Relaxed structures from a DFT study of Pd on Si's site paired with one Si vacancy in Pd2Si (P-62m)

They can include metastable forms and reference structures, such as a clean host or a free molecule. Learned potentials proposed many of the starting structures, and made any amorphous part.

A periodic cell (Pd145Si70), relaxed in r2SCAN:
215
Lattice="6.4714 -11.2088 0 -6.4714 -11.2088 0 0 0 -21.0072" pbc="T T T"
Pd -2.4 -15.322 -20.992
Si -3.236 -13.068 -20.975
Pd 0.858 -12.687 -21.003
Pd -1.716 -11.196 -20.995
Pd -2.358 -4.134 -20.996
Si 0.009 -22.399 -19.27
Pd -1.277 -20.188 -19.287
Pd -0.689 -16.793 -19.262
Si 3.218 -16.838 -19.264
Pd 1.969 -14.62 -19.28
Pd -1.289 -13.401 -19.273
Si 0.007 -11.175 -19.27
Pd 2.553 -11.142 -19.292
Pd 2.03 -7.868 -19.269
Pd -0.697 -5.694 -19.278
Si 3.235 -5.628 -19.27
Pd 1.9 -3.421 -19.266
Pd -1.263 -2.19 -19.279
Pd 1.939 -18.999 -19.247
Pd -3.927 -11.178 -19.239
Pd -1.254 -8.997 -19.242
Pd -2.429 -15.306 -17.553
Si -0.02 -14.919 -17.559
Si 3.26 -13.075 -17.601
Pd 0.879 -12.677 -17.587
Pd 1.513 -5.669 -17.551
Pd -2.348 -4.139 -17.573
Si 0.009 -3.744 -17.579
Pd 0.818 -20.901 -17.502
Si 0.003 -18.646 -17.538
Pd -2.345 -18.276 -17.495
Pd 1.512 -16.772 -17.478
Pd -1.698 -11.222 -17.501
Pd 4.765 -11.18 -17.548
Pd 0.881 -9.741 -17.467
Si -3.248 -9.36 -17.544
Si 3.247 -9.327 -17.504
Si -0.008 -7.504 -17.526
Pd -2.4 -7.105 -17.485
Pd 0.84 -1.463 -17.501
Si -3.251 -13.071 -17.321
Pd 1.818 -3.479 -15.854
Pd 1.916 -18.981 -15.754
Si 3.258 -16.759 -15.758
Si -3.243 -16.75 -15.751
Pd -0.752 -16.665 -15.754
Pd 2.101 -14.486 -15.806
Pd -1.159 -13.495 -15.817
Pd 5.078 -13.379 -15.775
Pd 2.615 -11.368 -15.769
Si 0.017 -11.286 -15.755
Pd -3.918 -11.147 -15.807
Pd -1.243 -9.01 -15.754
Pd 2.032 -7.811 -15.778
Pd -0.707 -5.568 -15.768
Si 6.434 -11.202 -15.748
Pd 5.141 -9.035 -15.715
Si -0.018 -18.639 -14.184
Si -3.205 -9.396 -14.226
Si 0.005 -7.48 -14.171
Pd 1.491 -16.68 -14.115
Pd 0.961 -9.772 -14.122
Si 0.008 -3.744 -14.057
Pd 0.839 -1.511 -14.148
Pd -2.358 -18.231 -13.992
Pd -2.554 -15.183 -13.98
Si -0.144 -14.887 -14
Pd 0.865 -12.707 -13.983
Pd -1.667 -11.214 -13.988
Pd -5.565 -9.76 -13.993
Pd -2.452 -7.114 -13.992
Pd 1.512 -5.645 -14.041
Si 3.257 -13.088 -13.919
Pd 4.79 -11.214 -13.91
Si 3.306 -9.317 -13.938
Pd -2.368 -4.134 -13.944
Pd -3.709 -12.157 -12.399
Pd -1.201 -20.165 -12.284
Pd 1.421 -18.725 -12.281
Pd -0.696 -16.6 -12.267
Si -6.242 -11.296 -12.257
Pd 2.53 -11.195 -12.256
Pd -0.829 -8.746 -12.317
Pd 2.014 -7.849 -12.287
Si 3.191 -5.531 -12.266
Si 3.135 -16.856 -12.245
Pd 1.931 -14.623 -12.221
Pd -1.129 -13.49 -12.19
Si 0.003 -11.168 -12.25
Pd -0.692 -5.69 -12.247
Pd 1.63 -3.539 -12.222
Pd -1.154 -2.26 -12.232
Pd -3.343 -9.546 -11.923
Pd -2.345 -18.261 -10.556
Si 3.278 -13.086 -10.587
Pd 4.79 -11.21 -10.6
Si 3.283 -9.32 -10.563
Pd -2.511 -7.178 -10.566
Pd -2.456 -15.295 -10.476
Pd 0.919 -12.661 -10.456
Pd -1.67 -11.159 -10.5
Pd -5.605 -9.765 -10.483
Pd 0.907 -9.722 -10.457
Pd 1.512 -5.707 -10.456
Pd -2.376 -4.157 -10.527
Si 0.006 -18.712 -10.352
Pd 1.492 -16.754 -10.405
Si -0.033 -14.907 -10.433
Si -0.084 -7.491 -10.42
Si -0.011 -3.792 -10.406
Pd 0.862 -1.501 -10.395
Si -3.205 -13.028 -10.308
Pd 5.09 -13.374 -8.769
Si 0.017 -11.17 -8.751
Si 6.437 -11.184 -8.759
Pd 5.13 -9.036 -8.763
Si -3.223 -5.653 -8.767
Pd -0.731 -5.69 -8.76
Pd 1.873 -18.989 -8.697
Pd -0.722 -16.818 -8.72
Pd 2.036 -14.562 -8.728
Pd -1.235 -13.403 -8.748
Pd -3.909 -11.252 -8.689
Pd 2.615 -11.148 -8.737
Pd -1.184 -8.93 -8.699
Pd 2.07 -7.876 -8.709
Si 3.239 -5.649 -8.735
Pd 1.899 -3.472 -8.716
Si -3.243 -9.348 -7.139
Pd 0.843 -20.942 -6.994
Si 0.02 -18.671 -6.958
Pd 1.523 -16.763 -6.997
Pd -2.4 -15.307 -7.007
Si -0.004 -14.919 -6.999
Si -3.254 -13.056 -6.994
Si 3.248 -13.082 -6.993
Pd 0.875 -12.678 -7.009
Pd -1.691 -11.196 -7.002
Pd 4.767 -11.21 -6.959
Pd 0.887 -9.741 -6.954
Si -0.019 -7.503 -6.95
Pd -2.417 -7.102 -6.969
Pd 1.508 -5.656 -6.991
Pd -2.353 -4.142 -7.002
Si -0.001 -3.768 -6.972
Pd 0.81 -1.509 -7.02
Pd -2.345 -18.294 -6.948
Si 3.257 -9.342 -6.935
Pd -1.26 -13.416 -5.259
Pd -3.927 -11.244 -5.277
Pd 1.935 -3.41 -5.264
Pd -1.26 -20.218 -5.216
Pd 1.909 -18.989 -5.245
Si -3.239 -16.798 -5.245
Si 3.223 -16.798 -5.241
Pd -0.685 -16.74 -5.243
Pd 2.007 -14.574 -5.242
Pd 5.188 -13.425 -5.23
Pd 2.554 -11.251 -5.214
Si 0.009 -11.223 -5.236
Pd -1.274 -9.01 -5.243
Pd 1.989 -7.821 -5.222
Pd -0.697 -5.627 -5.238
Si 0.009 -0.018 -5.239
Si 0.017 -18.675 -3.494
Pd -2.354 -18.277 -3.501
Pd 1.519 -16.787 -3.487
Pd -2.403 -15.306 -3.503
Si -0.015 -14.936 -3.486
Si -3.243 -13.067 -3.499
Si 3.238 -13.085 -3.467
Pd 0.846 -12.705 -3.477
Pd -1.718 -11.218 -3.514
Pd 4.763 -11.217 -3.481
Pd -5.596 -9.738 -3.506
Pd 0.857 -9.728 -3.489
Si -3.235 -9.348 -3.531
Si 3.245 -9.337 -3.489
Si -0.012 -7.482 -3.497
Pd -2.397 -7.095 -3.511
Pd 1.515 -5.608 -3.499
Pd -2.368 -4.13 -3.482
Si 0.003 -3.742 -3.483
Pd 0.861 -1.492 -3.492
Pd -1.249 -20.202 -1.766
Pd 1.948 -19.012 -1.766
Si -3.238 -16.798 -1.757
Pd -0.697 -16.75 -1.754
Si -6.457 -11.209 -1.751
Si -0.017 -11.215 -1.75
Pd 2.544 -11.217 -1.75
Pd -1.309 -9.021 -1.768
Pd 1.986 -7.812 -1.771
Pd 1.989 -14.594 -1.731
Pd -1.302 -13.4 -1.733
Pd -3.916 -11.211 -1.749
Si -3.233 -5.609 -1.745
Pd -0.696 -5.646 -1.747
Pd 1.946 -3.409 -1.737
Pd -1.253 -2.219 -1.737
Si 0.004 -18.675 -0.033
Pd -2.363 -18.283 -0.03
Pd 1.513 -16.81 -0.014
Si -0.014 -14.932 0
Si 3.243 -13.078 -0.006
Pd -5.601 -12.681 0.001
Pd 4.763 -11.2 -0.019
Pd -5.61 -9.716 -0.007
Pd 0.844 -9.71 -0.037
Si -3.244 -9.351 -0.01
Si 3.24 -9.33 -0.047
Si -0.016 -7.481 -0.032
Pd -2.404 -7.113 -0.006
Pd 1.52 -5.634 -0.003
Si 0.016 -3.745 -0.006

A periodic cell (Pd145Si70), relaxed in r2SCAN:
215
Lattice="6.4714 -11.2088 0 -6.4714 -11.2088 0 0 0 -21.0072" pbc="T T T"
Pd -2.359 -18.286 -21.001
Pd -2.398 -15.318 -21.001
Pd -1.718 -11.191 -20.989
Pd -5.597 -9.729 -20.989
Si -3.236 -9.34 -20.973
Pd -2.392 -7.101 -20.989
Pd 1.522 -5.626 -21.001
Pd -1.258 -20.208 -19.269
Pd -0.688 -16.769 -19.255
Si 3.23 -16.804 -19.264
Pd 1.998 -14.578 -19.285
Pd -1.284 -13.403 -19.269
Pd 5.154 -13.398 -19.285
Pd 2.555 -11.255 -19.285
Si 0.011 -11.208 -19.264
Pd 2 -7.832 -19.255
Pd -0.694 -5.619 -19.269
Si 3.236 -5.604 -19.254
Pd 1.924 -3.42 -19.255
Si -0.005 -0.009 -19.264
Pd 1.94 -18.999 -19.236
Pd -3.93 -11.238 -19.236
Pd -1.245 -8.993 -19.236
Si 0.031 -18.665 -17.543
Pd -2.338 -18.291 -17.517
Pd 1.528 -16.745 -17.504
Pd -2.405 -15.296 -17.517
Si -0.014 -14.922 -17.534
Si -3.265 -13.058 -17.543
Si 3.236 -13.077 -17.529
Pd 0.848 -12.696 -17.521
Pd -1.698 -11.205 -17.507
Pd 4.759 -11.199 -17.521
Pd 0.913 -9.764 -17.504
Pd -5.619 -9.74 -17.507
Si 3.262 -9.339 -17.534
Si -0.002 -7.507 -17.543
Pd -2.39 -7.076 -17.507
Pd 1.507 -5.643 -17.517
Pd -2.371 -4.126 -17.521
Si -0.012 -3.76 -17.534
Pd 0.795 -1.512 -17.504
Si -3.236 -9.34 -17.364
Pd 1.884 -18.979 -15.83
Pd -0.714 -16.742 -15.788
Pd -3.92 -11.296 -15.83
Pd -1.2 -8.955 -15.83
Pd 2.036 -7.823 -15.788
Si 3.236 -5.604 -15.764
Pd 1.914 -3.456 -15.788
Pd 2.037 -14.517 -15.739
Pd -1.233 -13.402 -15.732
Pd 5.083 -13.395 -15.739
Pd 2.588 -11.318 -15.739
Si -0.006 -11.228 -15.735
Si 6.457 -11.194 -15.735
Pd 5.188 -9.044 -15.732
Si -3.216 -5.599 -15.735
Pd -0.719 -5.575 -15.732
Si 0.025 -18.73 -14.206
Si -3.206 -13.031 -14.206
Si -0.055 -7.47 -14.206
Pd 1.504 -16.764 -14.107
Pd 0.909 -9.734 -14.107
Pd 0.823 -1.524 -14.107
Pd -2.313 -18.259 -14.004
Pd -2.444 -15.29 -14.004
Si -0.041 -14.907 -14.006
Pd -1.733 -11.07 -13.993
Pd -5.485 -9.777 -13.993
Si 3.289 -9.323 -14.006
Pd -2.489 -7.175 -13.993
Pd 1.522 -5.68 -14.004
Si -0.012 -3.79 -14.006
Pd 4.073 -15.345 -13.93
Si 3.236 -13.077 -13.884
Pd 0.852 -12.668 -13.93
Pd 4.782 -11.217 -13.93
Pd -3.236 -9.341 -12.251
Pd -1.224 -20.204 -12.248
Pd 1.353 -18.747 -12.248
Si 3.141 -16.936 -12.248
Pd -0.676 -16.607 -12.248
Pd 1.878 -14.679 -12.248
Pd -1.304 -13.375 -12.248
Pd -3.855 -11.872 -12.248
Si -6.317 -11.229 -12.248
Si -0.06 -11.065 -12.248
Pd 2.527 -11.1 -12.248
Pd -0.734 -8.611 -12.248
Pd 2.134 -7.923 -12.248
Pd -0.707 -5.651 -12.248
Si 3.236 -5.604 -12.248
Pd 1.778 -3.491 -12.248
Pd -1.169 -2.242 -12.248
Pd 4.073 -15.346 -10.567
Si 3.236 -13.077 -10.613
Pd 0.852 -12.667 -10.566
Pd 4.782 -11.217 -10.567
Pd -2.313 -18.259 -10.492
Pd -2.444 -15.29 -10.492
Si -0.041 -14.907 -10.491
Pd -1.733 -11.069 -10.505
Pd -5.484 -9.777 -10.505
Si 3.289 -9.323 -10.491
Pd -2.49 -7.175 -10.505
Pd 1.522 -5.68 -10.492
Si -0.012 -3.791 -10.491
Pd 1.504 -16.764 -10.39
Pd 0.908 -9.733 -10.39
Pd 0.823 -1.524 -10.39
Si 0.025 -18.73 -10.291
Si -3.206 -13.031 -10.291
Si -0.055 -7.47 -10.291
Pd 2.037 -14.517 -8.758
Pd -1.233 -13.402 -8.765
Pd 5.083 -13.395 -8.758
Pd 2.588 -11.318 -8.758
Si -0.006 -11.228 -8.762
Si 6.458 -11.193 -8.762
Pd 5.189 -9.044 -8.765
Si -3.216 -5.6 -8.762
Pd -0.72 -5.576 -8.765
Pd 1.884 -18.979 -8.666
Pd -0.714 -16.742 -8.708
Pd -3.92 -11.296 -8.666
Pd -1.2 -8.955 -8.666
Pd 2.036 -7.823 -8.708
Si 3.236 -5.604 -8.732
Pd 1.914 -3.456 -8.709
Si -3.236 -9.341 -7.132
Si 0.03 -18.665 -6.954
Pd -2.338 -18.291 -6.979
Pd 1.528 -16.745 -6.993
Pd -2.405 -15.296 -6.98
Si -0.014 -14.922 -6.963
Si -3.265 -13.058 -6.954
Si 3.236 -13.077 -6.968
Pd 0.848 -12.696 -6.977
Pd -1.698 -11.204 -6.989
Pd 4.759 -11.199 -6.976
Pd 0.913 -9.764 -6.993
Pd -5.619 -9.74 -6.989
Si 3.262 -9.339 -6.963
Si -0.002 -7.507 -6.954
Pd -2.39 -7.077 -6.989
Pd 1.507 -5.643 -6.979
Pd -2.371 -4.126 -6.976
Si -0.012 -3.759 -6.963
Pd 0.795 -1.512 -6.993
Pd 1.939 -18.998 -5.261
Pd -3.931 -11.239 -5.261
Pd -1.244 -8.993 -5.261
Pd -1.259 -20.209 -5.228
Pd -0.688 -16.77 -5.242
Si 3.23 -16.803 -5.233
Pd 1.999 -14.577 -5.212
Pd -1.283 -13.403 -5.228
Pd 5.154 -13.398 -5.212
Pd 2.555 -11.255 -5.212
Si 0.011 -11.208 -5.233
Pd 2 -7.832 -5.242
Pd -0.694 -5.618 -5.228
Si 3.236 -5.604 -5.243
Pd 1.924 -3.42 -5.242
Si -0.006 -0.01 -5.233
Si 0.014 -18.681 -3.491
Pd -2.359 -18.286 -3.495
Pd 1.517 -16.809 -3.487
Pd -2.398 -15.318 -3.495
Si -0.013 -14.943 -3.478
Si -3.243 -13.064 -3.491
Si 3.236 -13.077 -3.452
Pd 0.84 -12.698 -3.468
Pd -1.718 -11.191 -3.508
Pd 4.762 -11.192 -3.468
Pd -5.597 -9.729 -3.508
Pd 0.862 -9.722 -3.487
Si -3.236 -9.34 -3.524
Si 3.244 -9.331 -3.478
Si -0.007 -7.485 -3.491
Pd -2.392 -7.101 -3.508
Pd 1.522 -5.626 -3.495
Pd -2.366 -4.132 -3.468
Si 0.004 -3.748 -3.478
Pd 0.856 -1.49 -3.487
Pd -1.218 -20.179 -1.745
Pd -0.695 -16.781 -1.745
Pd 1.965 -14.613 -1.745
Pd -1.329 -13.383 -1.745
Si -6.451 -11.197 -1.745
Pd -3.919 -11.199 -1.745
Si -0.02 -11.197 -1.745
Pd 2.541 -11.208 -1.745
Pd -1.285 -9.003 -1.745
Pd -4.503 -7.819 -1.745
Pd 1.993 -7.82 -1.745
Pd -0.688 -5.668 -1.745
Si -3.236 -5.628 -1.745
Si 3.236 -5.604 -1.745
Pd 1.938 -3.42 -1.745
Pd -1.27 -2.2 -1.745
Si 0.015 -18.681 0.002
Pd 1.517 -16.809 -0.002
Si -0.013 -14.943 -0.011
Si -3.243 -13.064 0.002
Si 3.236 -13.077 -0.037
Pd 0.84 -12.698 -0.021
Pd 4.762 -11.191 -0.021
Pd 0.862 -9.722 -0.002
Si 3.244 -9.331 -0.011
Si -0.007 -7.485 0.002
Pd -2.366 -4.132 -0.021
Si 0.004 -3.748 -0.011
Pd 0.856 -1.49 -0.002

A periodic cell (Pd145Si70), relaxed in r2SCAN:
215
Lattice="6.4714 -11.2088 0 -6.4714 -11.2088 0 0 0 -21.0072" pbc="T T T"
Pd -2.358 -18.272 -20.96
Pd 1.5 -16.792 -21.003
Pd 4.773 -11.229 -20.995
Pd 0.829 -9.716 -20.98
Si 3.239 -9.338 -20.969
Pd -2.398 -7.111 -20.997
Si -3.233 -13.069 -20.863
Pd 1.93 -18.985 -19.259
Si 3.242 -16.788 -19.286
Si -3.266 -16.743 -19.263
Pd 2.025 -14.568 -19.309
Pd -1.191 -13.49 -19.318
Si -6.417 -11.229 -19.265
Si -0.054 -11.237 -19.267
Pd 2.557 -11.226 -19.297
Pd -3.891 -11.045 -19.291
Pd 5.176 -9.02 -19.268
Pd 1.945 -7.799 -19.279
Pd -0.694 -5.612 -19.303
Pd 1.819 -3.452 -19.325
Pd -1.14 -2.256 -19.264
Pd -0.728 -16.657 -19.231
Pd -1.381 -9.089 -19.214
Si -0.001 -18.628 -17.583
Pd -2.384 -18.27 -17.577
Si -0.024 -14.928 -17.577
Si 3.253 -13.101 -17.564
Pd 0.874 -12.681 -17.587
Pd 4.771 -11.258 -17.557
Pd 0.876 -9.752 -17.562
Si 3.247 -9.353 -17.555
Si -0.023 -7.495 -17.587
Si 0.005 -3.711 -17.553
Pd 0.817 -20.913 -17.548
Pd 1.543 -16.734 -17.53
Pd -2.496 -15.206 -17.458
Pd -5.47 -12.67 -17.485
Si -3.233 -9.313 -17.485
Pd -2.401 -7.057 -17.523
Pd 1.49 -5.627 -17.547
Pd -2.362 -4.128 -17.513
Pd -1.761 -11.33 -17.45
Si -3.232 -13.062 -16.556
Pd -0.697 -16.817 -15.854
Pd -1.201 -8.949 -15.871
Pd 1.829 -18.963 -15.822
Pd 2.033 -14.501 -15.754
Pd -0.948 -13.584 -15.751
Pd 2.551 -11.299 -15.827
Si 0.004 -11.231 -15.765
Si 6.454 -11.209 -15.783
Pd 5.134 -9.035 -15.84
Pd 1.987 -7.805 -15.84
Si 3.199 -5.611 -15.78
Pd -1.203 -2.248 -15.77
Pd -3.937 -10.87 -15.742
Si -3.222 -5.616 -15.738
Pd -0.704 -5.615 -15.729
Pd 1.664 -3.55 -15.713
Si -0.084 -7.477 -14.185
Si 0.015 -18.615 -14.142
Pd -2.338 -18.321 -14.062
Pd 1.512 -16.717 -14.08
Pd -3.143 -13.054 -14.144
Pd 4.701 -11.229 -14.063
Pd 0.935 -9.697 -14.118
Si 3.265 -9.331 -14.084
Pd 0.725 -20.911 -13.974
Pd -2.347 -15.514 -13.977
Si 3.219 -13.101 -13.985
Pd -2.507 -7.198 -13.992
Pd 1.524 -5.717 -13.957
Pd -2.369 -4.127 -13.975
Si -0.025 -14.9 -13.886
Pd 0.89 -12.606 -13.914
Pd -1.555 -10.903 -13.862
Si 0.017 -3.747 -13.855
Pd 0.724 -1.384 -13.862
Si -3.863 -10.995 -13.288
Pd 1.523 -18.803 -12.258
Si 3.18 -16.898 -12.258
Pd -0.721 -5.63 -12.255
Pd -0.66 -16.884 -12.214
Pd 1.949 -14.624 -12.246
Pd -1.147 -13.471 -12.194
Pd 5.045 -13.342 -12.203
Si 6.292 -11.123 -12.198
Si 0.109 -11.049 -12.193
Pd 2.592 -11.05 -12.195
Pd 5.02 -9.05 -12.194
Pd -0.755 -8.612 -12.215
Pd 2.152 -7.959 -12.204
Si 3.258 -5.711 -12.229
Pd 1.902 -3.501 -12.243
Pd -3.24 -9.567 -11.706
Pd -5.567 -12.656 -10.66
Si -3.194 -13.075 -10.6
Si 0.019 -3.751 -10.591
Pd -2.401 -15.346 -10.532
Si -0.013 -14.917 -10.48
Pd 0.907 -12.674 -10.498
Pd -1.639 -11.243 -10.531
Pd -5.632 -9.755 -10.508
Pd -2.467 -7.115 -10.482
Pd 1.507 -5.673 -10.496
Pd -2.38 -4.146 -10.516
Si 0.027 -18.679 -10.36
Pd -2.333 -18.278 -10.384
Pd 1.525 -16.746 -10.422
Si 3.246 -13.108 -10.426
Pd 4.74 -11.238 -10.342
Pd 0.9 -9.723 -10.327
Si 3.266 -9.323 -10.336
Si -0.069 -7.466 -10.256
Pd -4.525 -14.571 -8.793
Pd -1.267 -13.437 -8.753
Pd -3.871 -11.391 -8.774
Si -6.348 -11.272 -8.771
Pd -1.083 -2.334 -8.779
Pd -1.215 -20.214 -8.686
Pd 1.86 -18.982 -8.7
Si -3.254 -16.749 -8.727
Pd -0.695 -16.663 -8.7
Pd 2.017 -14.555 -8.709
Si -0.037 -11.258 -8.72
Pd 2.533 -11.3 -8.658
Pd -1.302 -9.026 -8.722
Pd 1.972 -7.769 -8.67
Si -3.232 -5.604 -8.739
Pd -0.701 -5.572 -8.738
Pd 4.798 -11.267 -7.051
Si -3.236 -9.356 -7.145
Si 0.029 -18.685 -6.97
Pd -2.346 -18.269 -7.002
Pd 1.525 -16.767 -6.974
Pd -2.43 -15.292 -6.961
Si -3.241 -13.059 -6.957
Si 3.234 -13.088 -6.952
Pd -1.717 -11.215 -6.973
Pd -5.572 -9.773 -6.999
Pd 0.86 -9.728 -7.003
Si 3.266 -9.355 -7.024
Si -0.019 -7.476 -6.991
Pd -2.399 -7.091 -7.01
Pd 1.508 -5.585 -6.98
Pd -2.365 -4.12 -6.976
Si -0.032 -14.933 -6.936
Pd -5.602 -12.707 -6.935
Pd 0.829 -12.713 -6.941
Si 0.004 -3.733 -6.93
Pd 1.94 -19.009 -5.265
Pd 2.57 -11.189 -5.273
Pd -1.278 -8.993 -5.256
Pd 5.181 -9.031 -5.296
Pd 1.992 -7.827 -5.273
Pd -0.696 -16.769 -5.248
Pd 2.01 -14.587 -5.215
Pd -1.299 -13.398 -5.202
Pd 5.188 -13.413 -5.218
Pd -3.916 -11.208 -5.212
Si 0 -11.188 -5.238
Si 6.46 -11.209 -5.241
Si -3.231 -5.606 -5.237
Pd -0.698 -5.644 -5.235
Si 3.226 -5.609 -5.24
Pd 1.924 -3.426 -5.189
Pd 0.826 -20.909 -3.514
Si 0.006 -18.668 -3.514
Pd -2.356 -18.301 -3.531
Pd 1.515 -16.802 -3.503
Pd -2.391 -15.332 -3.483
Si -0.005 -14.928 -3.5
Si 3.247 -13.078 -3.472
Pd -5.614 -12.678 -3.486
Pd 0.882 -12.672 -3.5
Pd -1.704 -11.193 -3.488
Pd 4.753 -11.204 -3.495
Pd 0.861 -9.713 -3.51
Si -3.254 -9.345 -3.531
Si 3.242 -9.336 -3.523
Si -0.019 -7.49 -3.502
Pd -2.405 -7.105 -3.5
Pd 1.516 -5.658 -3.484
Pd -2.358 -4.132 -3.473
Si 0.013 -3.749 -3.478
Si -3.237 -13.065 -3.45
Si -0.007 -22.388 -1.756
Pd 1.94 -19.003 -1.751
Pd -0.698 -16.818 -1.751
Pd 1.962 -14.612 -1.758
Pd -1.252 -13.419 -1.777
Si 0.016 -11.188 -1.757
Pd -3.928 -11.124 -1.778
Pd -0.704 -5.671 -1.753
Si 3.248 -5.642 -1.76
Pd 1.918 -3.426 -1.777
Pd -1.257 -2.192 -1.752
Si 3.221 -16.829 -1.746
Pd 2.557 -11.145 -1.738
Pd -1.273 -9 -1.748
Pd 5.152 -9 -1.74
Pd 2.055 -7.88 -1.74
Si -0.023 -14.923 -0.06
Pd 1.52 -5.649 -0.053
Si 0.024 -3.732 -0.074
Pd 0.822 -20.904 -0.016
Si -0.005 -18.66 -0.002
Pd -2.426 -15.31 -0.04
Si 3.249 -13.076 -0.045
Pd -5.565 -12.653 -0.033
Pd 0.876 -12.674 -0.04
Pd -1.713 -11.24 -0.031
Si -3.251 -9.354 -0.042
Si -0.02 -7.486 -0.018
Pd -2.356 -4.116 -0.038
